Relaxed surfaces of Ag2Al2Te3S (C2)

Miller indices refer to the conventional cell with roughly a = 13.1 Å, b = 6.3 Å, c = 6.2 Å, beta = 116.7°. A slab's termination, or an adsorbate's site, needn't be the most stable one. Unless it was free, the lattice is the bulk crystal's, which may come from another functional.

A (11-1) slab (6 Ag, 6 Al, 3 S and 9 Te atoms), relaxed in r2SCAN+rVV10 with the first 8 atoms held:
24
Lattice="7.1817 0 0 -1.9805 7.0353 0 0 0 25.6687" pbc="T T F"
Al 1.645 0.091 11.573
Te 4.115 0.921 11.602
Te -0.342 4.516 11.742
Ag 4.211 3.693 11.935
Te 0.574 1.009 13.781
Al 0.8 3.617 13.905
Ag 3.243 6.8 13.851
S 2.978 4.271 14.096
Te -0.288 4.508 6.715
Te 4.484 0.994 7.318
Al 5.003 3.451 7.967
Ag 0.05 6.852 8.061
Ag 0.434 3.583 9.193
Al 5.523 0.097 9.526
Te 3.192 4.522 9.474
S 0.488 0.869 9.764
Te -0.619 4.448 15.925
Al 4.104 3.529 15.953
Te 3.974 0.901 16.116
Ag 1.226 0.192 16.44
Ag 0.849 2.971 17.692
Al 3.763 6.912 17.695
Te 3.235 4.415 18.245
S 0.254 0.78 18.669

A (100) slab (12 Ag, 12 Al, 6 S and 18 Te atoms), relaxed in r2SCAN+rVV10 with the first 28 atoms held:
48
Lattice="6.2522 0 0 0 12.2406 0 0 0 31.7927" pbc="T T F"
Te 1.363 0.172 11.424
Te 1.363 6.292 11.424
Te 4.489 3.038 11.481
Te 4.489 9.159 11.481
Al 6.015 1.543 12.974
Ag 3.109 4.896 13.045
Al 6.015 7.663 12.974
Ag 3.109 11.016 13.045
S 4.829 0.15 14.34
Te 1.253 3.211 14.34
S 4.829 6.271 14.34
Te 1.253 9.331 14.34
Ag 3.109 1.525 15.634
Ag 3.109 7.646 15.634
Al 6.015 4.878 15.705
Al 6.015 10.998 15.705
Te 4.489 3.383 17.198
Te 4.489 9.503 17.198
Te 1.363 0.129 17.255
Te 1.363 6.249 17.255
Al 2.888 4.754 18.748
Al 2.888 10.874 18.748
Ag 6.235 1.986 18.819
Ag 6.235 8.106 18.819
Te 4.379 0.301 20.113
S 1.702 3.361 20.113
Te 4.379 6.421 20.113
S 1.702 9.481 20.113
Te 4.445 7.365 7.929
Te 4.175 0.142 7.986
Al 3.789 9.812 8.333
Ag 0.224 1.347 8.512
S 1.926 3.069 8.45
S 1.66 9.548 8.891
Ag 5.871 10.928 9.798
Al 2.883 1.685 9.853
Al 2.741 7.841 9.871
Ag 0.381 4.011 10.115
Al 2.949 2.046 21.548
Al 2.748 8.053 21.501
Ag 6.214 10.998 21.741
Ag 0.61 3.878 22.343
Al 5.129 6.084 22.611
Ag 2.637 10.755 22.983
Te 4.612 8.905 23.119
Te 1.32 0.832 23.168
Te 1.38 6.529 23.171
Te 4.326 3.65 23.326

A (100) slab (6 Ag, 6 Al, 3 S and 9 Te atoms), relaxed in r2SCAN+rVV10:
24
Lattice="6.1203 0 0 0 6.2522 0 0 0 31.6652" pbc="T T F"
Te 0.833 1.008 6.952
Ag 4.869 0.927 8.601
Al 1.293 2.317 8.982
Te 6.002 4.342 9.831
S 3.092 1.611 10.18
Ag 1.498 6.082 11.29
Al 4.46 2.945 11.445
Te 5.975 1.403 12.916
Te 3.073 4.535 12.975
Al 4.578 6.067 14.459
Ag 1.23 3.155 14.554
Te 2.91 1.294 15.833
S 5.97 4.878 15.833
Ag 4.59 3.155 17.111
Al 1.241 6.067 17.206
Te 5.965 1.403 18.75
Te 2.746 4.535 18.691
Al 1.36 2.945 20.22
Ag 4.321 6.082 20.375
S 2.728 1.611 21.485
Te 5.938 4.342 21.834
Al 4.527 2.317 22.684
Ag 0.95 0.927 23.064
Te 4.987 1.008 24.713

A (110) slab (8 Ag, 8 Al, 4 S and 12 Te atoms), relaxed in r2SCAN+rVV10 with the first 11 atoms held:
32
Lattice="6.1203 0 0 -2.9097 6.5659 0 0 0 35.3767" pbc="T T F"
S 3.06 3.787 14.827
Al 1.668 5.553 15.219
Te -0.172 1.112 15.889
Al 4.453 3.151 16.52
Te 0 5.062 17.181
Ag 1.225 0.518 18.196
Te 3.082 2.55 18.665
Ag 1.685 4.807 19.429
S 5.97 0.198 20.325
Al 4.577 1.964 20.718
Te -0.172 4.089 21.387
Te 0.628 3.194 7.27
Ag 4.656 1.935 8.207
Ag -0.928 4.881 8.742
S 2.932 0.743 9.397
Al 1.544 2.595 9.608
Te 2.976 4.71 10.352
Al 4.426 0.212 11.048
Te -0.02 2.119 11.685
Ag -1.745 4.131 12.659
Te 0.158 6.126 13.178
Ag 1.681 1.833 13.921
Al -1.683 6.121 22.019
Te 2.897 1.462 22.67
Ag 1.283 3.533 23.707
Te 3.107 5.568 24.19
Ag 4.297 1.028 25.055
S -0.269 3.032 25.659
Al -1.526 4.893 26.247
Al 1.63 2.606 26.751
Te 2.752 0.345 27.219
Te 2.861 4.359 28.091

A (11-1) slab (10 Ag, 10 Al, 5 S and 15 Te atoms), relaxed in r2SCAN+rVV10 with the first 16 atoms held:
40
Lattice="7.1817 0 0 -1.9805 7.0353 0 0 0 34.4175" pbc="T T F"
Al 4.124 3.582 13.737
Te -0.587 4.412 13.766
Te 4.118 0.972 13.906
Ag 1.489 0.148 14.099
Te 3.053 4.5 15.946
Ag 0.522 3.256 16.016
Al 5.26 0.072 16.069
S 0.257 0.727 16.26
Al 1.403 0.038 18.11
Te 3.873 0.868 18.139
Te -0.584 4.463 18.279
Ag 3.969 3.639 18.472
Te 0.332 0.955 20.319
Al 0.558 3.563 20.442
Ag 3.001 6.747 20.388
S 2.737 4.218 20.633
Te 3.413 4.564 6.73
S 0.534 0.742 7.636
Ag 1.35 3.252 7.915
Al 3.787 6.722 7.964
Al 1.704 0.069 9.429
Te 4.105 1.095 9.357
Ag 3.916 4.076 9.418
Te -0.429 4.501 9.589
Te 0.573 0.993 11.619
Ag 3.208 6.83 11.573
Al 0.79 3.599 11.713
S 2.974 4.27 11.854
Al 3.866 3.512 22.47
Te -0.825 4.306 22.561
Te 3.912 0.905 22.68
Ag 1.285 0.045 22.822
Te 2.731 4.489 24.598
Al 5.123 0.042 24.855
S 0.101 0.819 24.987
Ag 0.023 3.613 25.157
Ag 4.419 3.287 26.346
Al -0.465 6.65 26.262
Te 3.781 0.687 26.993
Te -0.767 4.559 27.622
